Relaxed crystal structures

CaSnN2 (R-3m), relaxed in HSE06:
{"group": "R-3m", "cell": {"a": 3.294, "c": 16.521}, "sites": [["Ca", "3a", 0, 0, 0], ["Sn", "3b", 0, 0, 0.5], ["N", "6c", 0, 0, 0.2388]]}

CaGeN2 (R-3m), relaxed in HSE06:
{"group": "R-3m", "cell": {"a": 3.099, "c": 16.029}, "sites": [["Ca", "3a", 0, 0, 0], ["Ge", "3b", 0, 0, 0.5], ["N", "6c", 0, 0, 0.2333]]}

CaSiN2 (Pca21), relaxed in HSE06:
{"group": "Pca2_1", "cell": {"a": 5.291, "b": 7.528, "c": 4.905}, "sites": [["Ca", "4a", 0.0284, 0.1444, 0], ["Si", "4a", 0.0807, 0.6054, 0.0351], ["N", "4a", -0.006, 0.1778, 0.4986], ["N", "4a", 0.1226, 0.5518, 0.3871]]}

CaGeN2 (P3m1), relaxed in HSE06:
{"group": "P3m1", "cell": {"a": 3.275, "c": 5.696}, "sites": [["Ca", "1a", 0, 0, 0], ["N", "1b", "1/3", "2/3", 0.2036], ["Ge", "1b", "1/3", "2/3", 0.505], ["N", "1c", "2/3", "1/3", 0.6513]]}

CaSnN2 (P63/mmc), relaxed in HSE06:
{"group": "P6_3/mmc", "cell": {"a": 3.269, "c": 11.189}, "sites": [["Sn", "2a", 0, 0, 0], ["Ca", "2d", "1/3", "2/3", 0.75], ["N", "4f", "1/3", "2/3", 0.107]]}

CaSnN2 (P63/mmc), relaxed in HSE06:
{"group": "P6_3/mmc", "cell": {"a": 3.282, "c": 22.214}, "sites": [["Ca", "2a", 0, 0, 0], ["Ca", "2c", "1/3", "2/3", 0.25], ["Sn", "4f", "1/3", "2/3", 0.6242], ["N", "4f", "1/3", "2/3", 0.0704], ["N", "4e", 0, 0, 0.1779]]}

CaSnN2 (I41/amd), relaxed in HSE06:
{"group": "I4_1/amd", "origin": 1, "cell": {"a": 4.807, "c": 9.156}, "sites": [["Sn", "4a", 0, 0, 0], ["Ca", "4b", 0, 0, 0.5], ["N", "8e", 0, 0, 0.2275]]}

CaGeN2 (Pca21), relaxed in HSE06:
{"group": "Pca2_1", "cell": {"a": 5.468, "b": 7.785, "c": 5.067}, "sites": [["Ca", "4a", 0.0347, 0.1388, 0], ["Ge", "4a", 0.0745, 0.6125, 0.0378], ["N", "4a", 0.0099, 0.166, 0.4928], ["N", "4a", 0.1123, 0.567, 0.4017]]}

CaSnN2 (Pna21), relaxed in HSE06:
{"group": "Pna2_1", "cell": {"a": 6.117, "b": 7.646, "c": 5.623}, "sites": [["Ca", "4a", 0.0837, 0.1227, 0], ["Sn", "4a", 0.0694, 0.6271, 0.0161], ["N", "4a", 0.0494, 0.6025, 0.3813], ["N", "4a", 0.1019, 0.1479, 0.4287]]}
